Relaxed structures from a DFT study of Sc on Ga's site at the coherent twin boundary on (111) in GaP (F-43m); a rotation twin

They can include metastable forms, forms that only their symmetry keeps from distorting, and reference structures, such as a clean host or a free molecule. Many lattices were held, and may come from another functional. Learned potentials proposed many of the starting structures, and made any amorphous part.

A periodic cell with the fault and a point defect at one site (143 Ga, 144 P and 1 Sc atoms), relaxed in r2SCAN:
288
Lattice="11.5961 -6.695 0 0 13.3901 0 0 0 37.8991" pbc="T T T"
P 5.798 -3.346 2.349
P 9.664 -3.347 2.349
P 9.663 3.348 2.349
P 0 6.695 2.349
P 7.73 6.694 2.349
P 1.933 10.044 2.349
P 0 0 2.351
P 3.865 0.001 2.351
P 7.731 0 2.351
P 1.933 3.348 2.351
P 5.798 3.348 2.351
P 3.865 6.695 2.351
Ga 7.731 -4.463 3.133
Ga 1.933 -1.115 3.139
Ga 5.798 -1.115 3.139
Ga 9.664 -1.116 3.137
Ga 0 2.232 3.138
Ga 3.865 2.232 3.139
Ga 7.731 2.232 3.138
Ga 1.933 5.579 3.139
Ga 5.798 5.579 3.139
Ga 9.663 5.579 3.137
Ga 0 8.927 3.133
Ga 3.865 8.927 3.137
P 7.731 -4.463 5.497
P 1.933 -1.116 5.504
P 5.798 -1.116 5.504
P 9.664 -1.116 5.503
P 0 2.231 5.504
P 3.866 2.232 5.505
P 7.731 2.232 5.504
P 1.933 5.579 5.504
P 5.798 5.579 5.504
P 9.663 5.579 5.503
P 0 8.927 5.497
P 3.866 8.927 5.503
Ga 9.661 -5.578 6.287
Ga 3.865 -2.232 6.292
Ga 7.732 -2.234 6.287
Ga 1.933 1.116 6.294
Ga 5.798 1.116 6.294
Ga 9.666 1.117 6.287
Ga 0 4.463 6.292
Ga 3.866 4.463 6.294
Ga 7.732 4.464 6.292
Ga 1.932 7.813 6.287
Ga 5.801 7.812 6.287
Ga 0 11.156 6.287
P 3.866 -2.232 8.657
P 7.733 -2.237 8.651
P 1.932 1.114 8.659
P 5.801 1.114 8.659
P 9.67 1.117 8.651
P 0 4.463 8.657
P 3.866 4.465 8.659
P 7.732 4.463 8.657
P 1.93 7.815 8.651
P 5.802 7.814 8.651
P 9.659 7.812 8.651
P -0.001 11.152 8.651
Ga 7.741 -0.006 9.434
Ga 3.866 6.705 9.434
Ga 11.587 6.689 9.434
Ga 5.8 -3.346 9.45
Ga 9.666 -3.349 9.451
Ga 3.866 -0.002 9.452
Ga 1.932 3.348 9.452
Ga 5.8 3.348 9.451
Ga 9.663 3.346 9.451
Ga 0.003 6.694 9.45
Ga 7.73 6.694 9.451
Ga 1.933 10.044 9.451
P 9.666 -3.351 11.83
P 5.8 -3.345 11.83
P 3.866 -0.001 11.83
P 7.751 -0.012 11.805
P 1.933 3.346 11.83
P 5.799 3.346 11.83
P 9.662 3.344 11.83
P 0.004 6.694 11.83
P 3.866 6.716 11.805
P 7.728 6.694 11.831
P 11.577 6.683 11.805
P 1.932 10.045 11.83
Ga 3.866 -2.232 12.624
Ga 7.735 -2.235 12.621
Ga 1.907 1.1 12.589
Ga 5.824 1.1 12.59
Ga 9.668 1.113 12.622
Ga 0.001 4.462 12.624
Ga 3.866 4.492 12.589
Ga 7.731 4.462 12.624
Ga 11.593 4.46 12.622
Ga 1.933 7.814 12.621
Ga 5.799 7.814 12.622
Ga 9.66 7.808 12.622
P 1.815 1.046 14.941
P 5.917 1.046 14.941
P 3.866 4.6 14.941
P 7.75 -2.25 14.989
P 3.866 -2.231 14.991
P 9.689 1.107 14.989
P 11.578 4.445 14.989
P 0.002 4.462 14.991
P 7.73 4.462 14.991
P 1.927 7.835 14.989
P 5.804 7.835 14.989
P 9.64 7.802 14.989
Ga 7.732 -4.465 15.786
Ga 11.556 -4.468 15.781
Ga 5.822 -1.151 15.781
Ga 9.668 -1.119 15.783
Sc 3.866 2.231 15.785
Ga 7.772 2.227 15.78
Ga 1.916 5.616 15.78
Ga 5.816 5.616 15.781
Ga 9.66 5.576 15.783
Ga 0.001 8.926 15.785
Ga 3.866 8.93 15.783
Ga 1.91 12.24 15.781
P 7.731 -4.465 18.154
P 11.595 -4.463 18.152
P 5.799 -1.119 18.152
P 9.665 -1.118 18.151
P 7.733 2.231 18.152
P 1.932 5.579 18.152
P 5.8 5.58 18.152
P 9.663 5.577 18.151
P 0 8.925 18.154
P 3.866 8.927 18.151
P 1.933 12.271 18.153
P 3.865 2.231 18.303
Ga 5.799 -3.349 18.944
Ga 9.663 -3.349 18.944
Ga 7.732 -0.002 18.94
Ga 9.665 3.346 18.944
Ga 0 6.694 18.944
Ga 3.866 6.695 18.94
Ga 7.732 6.694 18.944
Ga 1.932 10.04 18.944
Ga 0 13.389 18.941
Ga 3.866 -0.024 18.982
Ga 1.913 3.358 18.983
Ga 5.818 3.358 18.981
P 9.662 -3.346 21.312
P 0 -0.001 21.309
P 3.865 -0.018 21.34
P 7.731 -0.001 21.308
P 11.594 0 21.312
P 9.665 3.349 21.311
P 1.917 3.356 21.34
P 5.813 3.356 21.339
P 3.865 6.695 21.308
P 7.733 6.695 21.312
P 1.934 10.04 21.312
P 5.797 10.04 21.312
Ga 9.664 -5.578 22.099
Ga 7.729 -2.232 22.099
Ga 11.584 -2.226 22.117
Ga 1.93 1.114 22.104
Ga 5.8 1.114 22.103
Ga 9.662 1.117 22.099
Ga 3.865 4.466 22.103
Ga 7.743 4.47 22.117
Ga 1.932 7.808 22.099
Ga 5.799 7.808 22.099
Ga 3.865 11.144 22.117
Ga 0.002 11.158 22.099
P 9.663 -5.579 24.466
P 7.729 -2.231 24.466
P 11.59 -2.228 24.479
P 1.931 1.115 24.47
P 5.798 1.115 24.469
P 9.662 1.117 24.466
P 3.865 4.465 24.469
P 7.736 4.467 24.478
P 1.932 7.81 24.466
P 5.797 7.81 24.466
P 0 11.159 24.466
P 3.865 11.152 24.479
Ga 7.73 -4.463 25.253
Ga 11.594 -4.463 25.257
Ga 5.798 -1.116 25.257
Ga 9.657 -1.113 25.26
Ga 3.864 2.232 25.254
Ga 7.731 2.232 25.257
Ga 1.932 5.58 25.257
Ga 5.798 5.58 25.257
Ga 9.667 5.582 25.26
Ga -0.001 8.927 25.253
Ga 3.864 8.921 25.26
Ga 1.932 12.273 25.257
P 7.729 -4.463 27.618
P 11.594 -4.463 27.621
P 1.931 -1.116 27.621
P 5.797 -1.116 27.621
P 9.66 -1.114 27.623
P 3.864 2.232 27.619
P 7.73 2.232 27.621
P 11.595 2.232 27.618
P 1.931 5.58 27.621
P 5.797 5.58 27.621
P 9.664 5.581 27.623
P 3.864 8.924 27.623
Ga 5.797 -3.348 28.413
Ga 9.661 -3.347 28.413
Ga 0 0.001 28.416
Ga 3.864 0 28.412
Ga 7.728 0.001 28.416
Ga 11.594 0 28.413
Ga 1.931 3.348 28.412
Ga 5.797 3.348 28.413
Ga 9.663 3.348 28.413
Ga 3.864 6.693 28.416
Ga 7.73 6.696 28.412
Ga 1.931 10.042 28.413
P 5.798 -3.347 30.79
P 9.663 -3.347 30.79
P 0 0.001 30.792
P 3.865 0 30.79
P 7.73 0.001 30.792
P 1.932 3.348 30.79
P 5.797 3.348 30.79
P 9.663 3.348 30.79
P -0.001 6.696 30.79
P 3.865 6.695 30.792
P 7.73 6.696 30.79
P 1.932 10.043 30.79
Ga 7.73 -4.463 31.58
Ga 1.933 -1.116 31.58
Ga 5.797 -1.115 31.58
Ga 9.663 -1.115 31.579
Ga 0 2.233 31.58
Ga 3.865 2.232 31.579
Ga 7.73 2.232 31.58
Ga 1.932 5.579 31.58
Ga 5.798 5.58 31.58
Ga 9.663 5.58 31.579
Ga -0.001 8.927 31.58
Ga 3.865 8.927 31.579
P 7.73 -4.463 33.944
P 1.932 -1.116 33.944
P 5.798 -1.116 33.944
P 9.663 -1.116 33.943
P 0 2.232 33.944
P 3.865 2.232 33.944
P 7.73 2.232 33.944
P 1.932 5.579 33.944
P 5.798 5.579 33.944
P 9.663 5.579 33.943
P 0 8.927 33.944
P 3.865 8.927 33.943
Ga 9.663 -5.579 34.73
Ga 3.865 -2.231 34.73
Ga 7.731 -2.231 34.73
Ga 1.933 1.116 34.731
Ga 5.798 1.116 34.731
Ga 9.663 1.116 34.73
Ga 0 4.463 34.73
Ga 3.865 4.464 34.731
Ga 7.731 4.464 34.73
Ga 1.933 7.811 34.73
Ga 5.798 7.811 34.731
Ga 0 11.159 34.73
P 9.663 -5.579 37.096
P 3.865 -2.231 37.096
P 7.731 -2.231 37.096
P 1.933 1.116 37.096
P 5.798 1.116 37.096
P 9.663 1.116 37.096
P 0 4.463 37.096
P 3.865 4.464 37.096
P 7.73 4.463 37.096
P 1.933 7.811 37.096
P 5.798 7.811 37.096
P 0 11.159 37.096
Ga 5.798 -3.347 37.883
Ga 9.664 -3.347 37.883
Ga 0 0 37.884
Ga 3.865 0.001 37.884
Ga 7.731 0 37.884
Ga 1.933 3.348 37.884
Ga 5.798 3.348 37.884
Ga 9.663 3.348 37.883
Ga 0 6.695 37.883
Ga 3.865 6.695 37.884
Ga 7.731 6.695 37.883
Ga 1.933 10.043 37.883

A periodic cell with the fault and a point defect at one site (143 Ga, 144 P and 1 Sc atoms), relaxed in r2SCAN:
288
Lattice="11.5961 -6.695 0 0 13.3901 0 0 0 37.8991" pbc="T T T"
P 3.862 -0.138 2.3
P 11.575 0.015 2.35
P 1.812 3.414 2.301
P 5.912 3.413 2.3
P 9.637 -3.342 2.35
P 7.727 -0.001 2.354
P 9.684 3.352 2.35
P 3.863 6.692 2.354
P 7.746 6.71 2.35
P 11.593 6.693 2.354
P 1.924 10.016 2.35
P 5.802 10.016 2.35
Ga 11.553 -4.462 3.141
Ga 5.812 -1.154 3.141
Ga 9.658 -1.116 3.144
Sc 3.862 2.229 3.148
Ga 7.768 2.233 3.141
Ga 11.593 2.23 3.147
Ga 1.907 5.61 3.141
Ga 5.818 5.61 3.141
Ga 9.663 5.578 3.144
Ga 3.863 8.922 3.144
Ga 7.728 8.925 3.147
Ga 1.913 12.236 3.141
P 11.59 -4.466 5.513
P 5.797 -1.119 5.513
P 9.661 -1.117 5.512
P 7.729 2.229 5.512
P 11.593 2.23 5.514
P 1.929 5.58 5.512
P 5.795 5.58 5.513
P 9.66 5.577 5.512
P 3.863 8.925 5.512
P 7.728 8.926 5.514
P 1.927 12.271 5.513
P 3.86 2.23 5.664
Ga 7.729 -2.233 6.304
Ga 11.593 -2.233 6.301
Ga 1.908 1.102 6.342
Ga 5.815 1.102 6.341
Ga 9.661 1.114 6.304
Ga 3.862 4.485 6.341
Ga 7.728 4.462 6.301
Ga 11.592 4.46 6.304
Ga 1.93 7.811 6.304
Ga 5.796 7.81 6.304
Ga 9.659 7.809 6.304
Ga 3.862 11.157 6.301
P 7.731 -2.234 8.67
P 11.594 -2.233 8.668
P 1.913 1.105 8.698
P 5.811 1.105 8.698
P 9.663 1.112 8.67
P 3.862 4.481 8.697
P 7.727 4.462 8.668
P 11.589 4.461 8.671
P 1.931 7.813 8.67
P 5.794 7.813 8.67
P 9.658 7.807 8.671
P 3.862 11.157 8.668
Ga 9.662 -3.352 9.464
Ga 5.797 -3.346 9.464
Ga 3.862 -0.004 9.467
Ga 7.741 -0.008 9.481
Ga 1.928 3.347 9.467
Ga 5.796 3.347 9.467
Ga 9.659 3.343 9.464
Ga 0 6.694 9.464
Ga 3.863 6.709 9.481
Ga 7.725 6.694 9.464
Ga 11.58 6.686 9.482
Ga 1.928 10.044 9.464
P 5.798 -3.346 11.843
P 9.664 -3.349 11.843
P 3.864 -0.001 11.845
P 1.932 3.347 11.845
P 5.798 3.347 11.845
P 9.661 3.346 11.842
P 0.001 6.695 11.843
P 7.728 6.695 11.842
P 1.931 10.044 11.842
P 7.735 -0.003 11.855
P 3.865 6.701 11.855
P 11.59 6.691 11.855
Ga 3.865 -2.232 12.634
Ga 7.732 -2.235 12.637
Ga 1.931 1.115 12.633
Ga 5.798 1.115 12.633
Ga 9.667 1.116 12.637
Ga -0.001 4.463 12.634
Ga 3.865 4.465 12.633
Ga 7.73 4.463 12.633
Ga 11.593 4.459 12.637
Ga 1.93 7.814 12.637
Ga 5.8 7.814 12.637
Ga 9.658 7.811 12.637
P 9.663 -5.578 15.001
P 3.866 -2.231 14.998
P 7.732 -2.233 15.001
P 1.933 1.116 14.998
P 5.799 1.116 14.998
P 9.666 1.117 15.001
P 0.001 4.464 14.998
P 3.866 4.464 14.998
P 7.732 4.464 14.998
P 1.932 7.813 15.001
P 5.8 7.813 15.001
P 0 11.158 15.001
Ga 7.732 -4.463 15.79
Ga 1.934 -1.115 15.785
Ga 5.799 -1.115 15.785
Ga 9.664 -1.115 15.787
Ga 0.001 2.233 15.785
Ga 3.866 2.232 15.785
Ga 7.732 2.232 15.785
Ga 1.934 5.58 15.785
Ga 5.799 5.58 15.785
Ga 9.664 5.58 15.786
Ga 0.001 8.928 15.79
Ga 3.866 8.928 15.786
P 7.733 -4.462 18.155
P 1.935 -1.114 18.151
P 5.801 -1.114 18.151
P 9.666 -1.114 18.152
P 0.003 2.233 18.151
P 3.868 2.233 18.15
P 7.733 2.233 18.151
P 1.935 5.581 18.151
P 5.801 5.581 18.151
P 9.666 5.581 18.152
P 0.003 8.928 18.155
P 3.868 8.928 18.152
Ga 5.8 -3.346 18.94
Ga 9.667 -3.346 18.94
Ga 0.003 0.002 18.939
Ga 3.868 0.002 18.939
Ga 7.733 0.002 18.939
Ga 1.936 3.349 18.939
Ga 5.801 3.349 18.939
Ga 9.666 3.349 18.94
Ga 0.003 6.696 18.94
Ga 3.868 6.696 18.939
Ga 7.733 6.696 18.94
Ga 1.936 10.045 18.94
P 5.8 -3.346 21.306
P 9.666 -3.346 21.306
P 0.002 0.001 21.305
P 3.868 0.002 21.305
P 7.733 0.001 21.305
P 1.935 3.349 21.305
P 5.8 3.349 21.305
P 9.666 3.349 21.306
P 0.002 6.696 21.306
P 3.868 6.696 21.305
P 7.733 6.696 21.306
P 1.935 10.044 21.306
Ga 9.666 -5.578 22.093
Ga 3.867 -2.23 22.093
Ga 7.733 -2.23 22.093
Ga 1.935 1.117 22.093
Ga 5.8 1.117 22.093
Ga 9.665 1.117 22.093
Ga 0.003 4.464 22.093
Ga 3.867 4.465 22.093
Ga 7.733 4.465 22.093
Ga 1.935 7.812 22.093
Ga 5.8 7.812 22.093
Ga 0.002 11.16 22.093
P 9.666 -5.578 24.459
P 3.868 -2.231 24.459
P 7.733 -2.23 24.459
P 1.935 1.117 24.459
P 5.801 1.117 24.459
P 9.666 1.117 24.459
P 0.002 4.465 24.459
P 3.868 4.464 24.459
P 7.733 4.464 24.458
P 1.935 7.812 24.459
P 5.801 7.812 24.459
P 0.003 11.16 24.459
Ga 7.733 -4.462 25.246
Ga 1.936 -1.115 25.246
Ga 5.8 -1.115 25.246
Ga 9.666 -1.115 25.246
Ga 0.002 2.233 25.246
Ga 3.868 2.233 25.246
Ga 7.733 2.233 25.246
Ga 1.935 5.58 25.246
Ga 5.801 5.58 25.246
Ga 9.665 5.58 25.246
Ga 0.003 8.928 25.246
Ga 3.868 8.928 25.246
P 7.733 -4.462 27.611
P 1.936 -1.115 27.61
P 5.8 -1.115 27.61
P 9.666 -1.115 27.611
P 0.002 2.234 27.61
P 3.868 2.233 27.611
P 7.733 2.233 27.61
P 1.934 5.58 27.61
P 5.801 5.58 27.61
P 9.666 5.58 27.611
P 0.003 8.928 27.611
P 3.868 8.928 27.611
Ga 5.801 -3.347 28.404
Ga 9.665 -3.347 28.404
Ga 0.003 0.002 28.4
Ga 3.868 0.001 28.404
Ga 7.732 0.001 28.401
Ga 1.935 3.348 28.404
Ga 5.8 3.348 28.404
Ga 9.666 3.348 28.404
Ga 0.002 6.696 28.404
Ga 3.868 6.695 28.401
Ga 7.733 6.696 28.404
Ga 1.935 10.043 28.404
P 5.799 -3.348 30.782
P 9.664 -3.347 30.782
P 0.004 0.002 30.777
P 3.867 0 30.782
P 7.729 0.002 30.777
P 1.934 3.347 30.781
P 5.799 3.347 30.782
P 9.665 3.348 30.781
P 0 6.696 30.782
P 3.866 6.692 30.777
P 7.733 6.696 30.782
P 1.934 10.042 30.782
Ga 7.732 -4.463 31.573
Ga 1.934 -1.116 31.569
Ga 5.799 -1.116 31.569
Ga 9.66 -1.114 31.566
Ga 0.001 2.232 31.57
Ga 3.866 2.232 31.572
Ga 7.732 2.232 31.569
Ga 1.934 5.579 31.569
Ga 5.799 5.58 31.569
Ga 9.668 5.582 31.566
Ga 0.001 8.927 31.573
Ga 3.866 8.922 31.566
P 7.73 -4.464 33.939
P 1.933 -1.117 33.933
P 5.797 -1.117 33.933
P 9.654 -1.112 33.928
P -0.001 2.232 33.933
P 3.865 2.231 33.937
P 7.731 2.232 33.933
P 1.931 5.578 33.933
P 5.799 5.578 33.933
P 9.672 5.584 33.928
P 0 8.926 33.938
P 3.865 8.916 33.928
Ga 9.664 -5.578 34.725
Ga 7.728 -2.232 34.725
Ga 11.586 -2.227 34.707
Ga 1.931 1.115 34.723
Ga 5.799 1.114 34.723
Ga 9.661 1.117 34.725
Ga 3.865 4.464 34.723
Ga 7.74 4.468 34.706
Ga 1.932 7.808 34.725
Ga 5.798 7.807 34.725
Ga 3.865 11.146 34.706
Ga 0.002 11.158 34.725
P 9.663 -5.579 37.092
P 7.726 -2.232 37.093
P 11.575 -2.222 37.066
P 1.93 1.114 37.09
P 5.797 1.114 37.089
P 9.659 1.116 37.092
P 3.863 4.463 37.09
P 7.748 4.473 37.066
P 1.93 7.806 37.092
P 5.797 7.806 37.092
P 3.863 11.135 37.066
P 0.001 11.157 37.092
Ga 3.863 -0.03 37.846
Ga 1.906 3.36 37.846
Ga 5.821 3.36 37.846
Ga 9.658 -3.348 37.881
Ga 7.728 -0.001 37.884
Ga 11.591 0.001 37.88
Ga 9.665 3.347 37.88
Ga 3.863 6.693 37.884
Ga 7.732 6.695 37.881
Ga 11.594 6.694 37.884
Ga 1.93 10.037 37.881
Ga 5.796 10.037 37.881

A periodic cell with the fault and a point defect at one site (143 Ga, 144 P and 1 Sc atoms), relaxed in r2SCAN:
288
Lattice="11.5961 -6.695 0 0 13.3901 0 0 0 37.8991" pbc="T T T"
P 5.8 -3.344 2.357
P 9.665 -3.342 2.358
P 3.869 0.002 2.358
P 7.733 0.003 2.359
P 5.8 3.35 2.357
P 9.663 3.349 2.357
P 1.934 3.353 2.358
P 0.002 6.698 2.357
P 3.868 6.698 2.359
P 7.73 6.697 2.357
P 1.937 10.044 2.357
P 0.002 0.004 2.51
Ga 7.733 -4.461 3.146
Ga 5.801 -1.113 3.149
Ga 9.665 -1.112 3.149
Ga 3.867 2.235 3.146
Ga 7.732 2.233 3.149
Ga 1.936 5.584 3.149
Ga 5.799 5.581 3.149
Ga 0.002 8.93 3.146
Ga 3.868 8.929 3.149
Ga 1.955 -1.125 3.187
Ga 0.002 2.259 3.187
Ga 9.645 5.57 3.187
P 7.733 -4.461 5.514
P 1.951 -1.123 5.545
P 5.803 -1.116 5.517
P 9.666 -1.11 5.517
P 3.867 2.234 5.514
P 7.729 2.233 5.517
P 0.002 2.253 5.545
P 1.934 5.585 5.517
P 5.798 5.579 5.516
P 9.65 5.573 5.545
P 0.002 8.93 5.513
P 3.871 8.928 5.517
Ga 9.664 -5.575 6.308
Ga 3.88 -2.237 6.322
Ga 7.736 -2.229 6.304
Ga 1.937 1.12 6.308
Ga 5.798 1.116 6.304
Ga 9.664 1.121 6.304
Ga 0.002 4.481 6.322
Ga 3.865 4.466 6.304
Ga 7.721 4.459 6.321
Ga 1.937 7.816 6.304
Ga 5.802 7.811 6.304
Ga 0.002 11.158 6.308
P 9.664 -5.576 8.673
P 3.874 -2.234 8.683
P 7.734 -2.23 8.67
P 1.936 1.119 8.673
P 5.799 1.117 8.67
P 9.665 1.119 8.67
P 0.002 4.473 8.682
P 3.866 4.465 8.67
P 7.726 4.462 8.682
P 1.935 7.814 8.67
P 5.801 7.811 8.67
P 0.002 11.159 8.673
Ga 5.806 -3.349 9.47
Ga 9.666 -3.344 9.467
Ga 0.002 0.002 9.463
Ga 3.868 0.001 9.467
Ga 7.733 0.002 9.463
Ga 5.794 3.346 9.47
Ga 9.665 3.349 9.466
Ga 1.935 3.351 9.466
Ga 0.002 6.704 9.47
Ga 3.868 6.697 9.463
Ga 7.732 6.696 9.467
Ga 1.936 10.044 9.466
P 5.801 -3.349 11.847
P 9.664 -3.347 11.844
P 0 0 11.841
P 3.866 0 11.844
P 7.731 0 11.842
P 1.933 3.348 11.844
P 5.796 3.346 11.846
P 9.663 3.348 11.844
P 0 6.698 11.846
P 3.866 6.695 11.841
P 7.731 6.695 11.844
P 1.934 10.043 11.843
Ga 9.664 -5.579 12.632
Ga 3.866 -2.232 12.633
Ga 7.732 -2.231 12.634
Ga 1.933 1.116 12.632
Ga 5.798 1.114 12.634
Ga 9.662 1.117 12.634
Ga 0 4.465 12.632
Ga 3.864 4.464 12.634
Ga 7.73 4.463 12.632
Ga 1.934 7.812 12.634
Ga 5.798 7.809 12.634
Ga 0 11.159 12.632
P 9.663 -5.58 14.996
P 3.866 -2.233 14.997
P 7.731 -2.232 14.998
P 1.932 1.115 14.996
P 5.798 1.115 14.998
P 9.663 1.115 14.998
P 0 4.463 14.997
P 3.865 4.463 14.998
P 7.73 4.462 14.997
P 1.933 7.81 14.997
P 5.798 7.81 14.998
P 0 11.158 14.996
Ga 1.932 -1.117 15.783
Ga 5.798 -1.117 15.785
Ga 9.663 -1.117 15.785
Ga 0 2.231 15.783
Ga 3.864 2.23 15.783
Ga 7.73 2.23 15.784
Ga 1.932 5.578 15.784
Ga 5.798 5.578 15.784
Ga 9.663 5.578 15.783
Ga 0 8.926 15.783
Ga 3.865 8.925 15.785
Ga 7.731 8.925 15.784
P -0.001 2.229 18.149
P 3.864 2.229 18.149
P 7.73 2.229 18.15
P 1.932 5.577 18.15
P 5.797 5.577 18.15
P 9.663 5.577 18.149
P -0.001 8.924 18.149
P 3.864 8.924 18.15
P 7.73 8.924 18.149
P 1.932 12.272 18.149
P 5.797 -1.118 18.15
P 9.663 -1.118 18.15
Ga 9.662 -3.35 18.937
Ga 3.864 -0.003 18.937
Ga 7.73 -0.003 18.937
Ga 1.931 3.345 18.937
Ga 5.797 3.345 18.937
Ga 9.662 3.345 18.937
Ga -0.001 6.693 18.937
Ga 3.864 6.692 18.937
Ga 7.73 6.692 18.937
Ga 1.931 10.04 18.937
Ga 5.797 10.04 18.938
Ga -0.001 13.388 18.937
P 9.662 -3.35 21.303
P 3.864 -0.002 21.303
P 7.73 -0.002 21.303
P 1.932 3.345 21.303
P 5.797 3.345 21.303
P 9.663 3.345 21.302
P -0.001 6.693 21.303
P 3.864 6.693 21.303
P 7.73 6.693 21.303
P 1.932 10.041 21.303
P 5.797 10.041 21.303
P -0.001 13.388 21.303
Ga 7.73 -2.234 22.09
Ga 11.595 -2.234 22.091
Ga 1.932 1.114 22.091
Ga 5.797 1.113 22.09
Ga 9.662 1.114 22.09
Ga 3.864 4.461 22.09
Ga 7.73 4.461 22.09
Ga 11.595 4.461 22.09
Ga 1.932 7.809 22.09
Ga 5.797 7.808 22.09
Ga 9.662 7.809 22.091
Ga 3.864 11.156 22.091
P 7.729 -2.234 24.456
P 11.595 -2.234 24.456
P 1.931 1.114 24.456
P 5.797 1.114 24.455
P 9.663 1.114 24.455
P 3.865 4.461 24.455
P 7.73 4.461 24.456
P 11.595 4.461 24.456
P 1.931 7.809 24.455
P 5.797 7.81 24.455
P 9.662 7.809 24.456
P 3.864 11.157 24.456
Ga 11.595 -4.465 25.244
Ga 5.797 -1.117 25.242
Ga 9.661 -1.118 25.242
Ga 3.864 2.23 25.244
Ga 7.73 2.229 25.242
Ga 11.595 2.23 25.243
Ga 1.932 5.577 25.242
Ga 5.797 5.578 25.242
Ga 9.662 5.577 25.244
Ga 3.863 8.924 25.242
Ga 7.729 8.925 25.244
Ga 1.931 12.272 25.244
P 5.797 -1.115 27.606
P 9.66 -1.118 27.606
P -0.001 2.23 27.609
P 3.865 2.231 27.608
P 7.731 2.229 27.606
P 1.934 5.577 27.606
P 5.797 5.58 27.606
P 9.663 5.578 27.608
P -0.001 8.924 27.608
P 3.863 8.924 27.606
P 7.729 8.926 27.609
P 1.931 12.273 27.609
Ga 9.662 -3.349 28.401
Ga 3.864 -0.001 28.4
Ga 7.73 -0.001 28.403
Ga 1.932 3.346 28.4
Ga 5.8 3.348 28.396
Ga 9.662 3.346 28.4
Ga -0.001 6.69 28.395
Ga 3.864 6.694 28.403
Ga 7.73 6.694 28.4
Ga 11.595 6.694 28.404
Ga 1.932 10.041 28.4
Ga 5.793 10.043 28.396
P 5.789 -3.343 30.772
P 9.662 -3.348 30.778
P 0 0 30.782
P 3.865 0.001 30.777
P 7.73 0 30.782
P 1.933 3.347 30.777
P 9.664 3.346 30.777
P 5.806 3.352 30.771
P 0 6.685 30.771
P 3.865 6.695 30.781
P 7.73 6.696 30.777
P 1.932 10.042 30.777
Ga 7.721 -4.458 31.553
Ga 1.934 -1.116 31.57
Ga 5.796 -1.114 31.571
Ga 9.663 -1.118 31.57
Ga 0 2.233 31.57
Ga 3.875 2.237 31.553
Ga 7.733 2.232 31.57
Ga 1.934 5.577 31.57
Ga 5.8 5.581 31.57
Ga 9.662 5.578 31.57
Ga 0 8.916 31.552
Ga 3.863 8.927 31.57
P 7.712 -4.451 33.911
P 1.934 -1.115 33.935
P 5.796 -1.113 33.937
P 9.663 -1.117 33.937
P 0 2.234 33.935
P 3.884 2.244 33.911
P 7.734 2.233 33.936
P 1.934 5.578 33.936
P 5.8 5.582 33.937
P 9.663 5.58 33.934
P 0.001 8.906 33.91
P 3.863 8.929 33.937
Ga 9.639 -5.564 34.691
Ga 3.865 -2.23 34.728
Ga 7.729 -2.228 34.725
Ga 1.957 1.132 34.692
Ga 5.801 1.118 34.725
Ga 9.664 1.114 34.725
Ga 0.001 4.465 34.728
Ga 3.868 4.467 34.725
Ga 7.732 4.464 34.728
Ga 1.934 7.809 34.725
Ga 5.795 7.813 34.725
Ga 0.001 11.131 34.691
P 9.546 -5.508 37.044
P 2.051 1.187 37.044
P 0.002 11.026 37.044
P 3.865 -2.228 37.097
P 7.713 -2.212 37.094
P 5.823 1.126 37.094
P 9.659 1.094 37.094
P 0.001 4.465 37.097
P 3.885 4.483 37.094
P 7.733 4.466 37.097
P 1.94 7.789 37.094
P 5.776 7.821 37.094
Ga 5.796 -3.342 37.888
Ga 9.641 -3.311 37.885
Sc 0.001 0.003 37.892
Ga 3.907 0.006 37.885
Ga 7.732 0.003 37.89
Ga 9.648 3.314 37.885
Ga 1.957 3.384 37.885
Ga 5.803 3.352 37.888
Ga 0.002 6.694 37.888
Ga 3.867 6.698 37.89
Ga 7.692 6.701 37.885
Ga 1.951 10.008 37.885
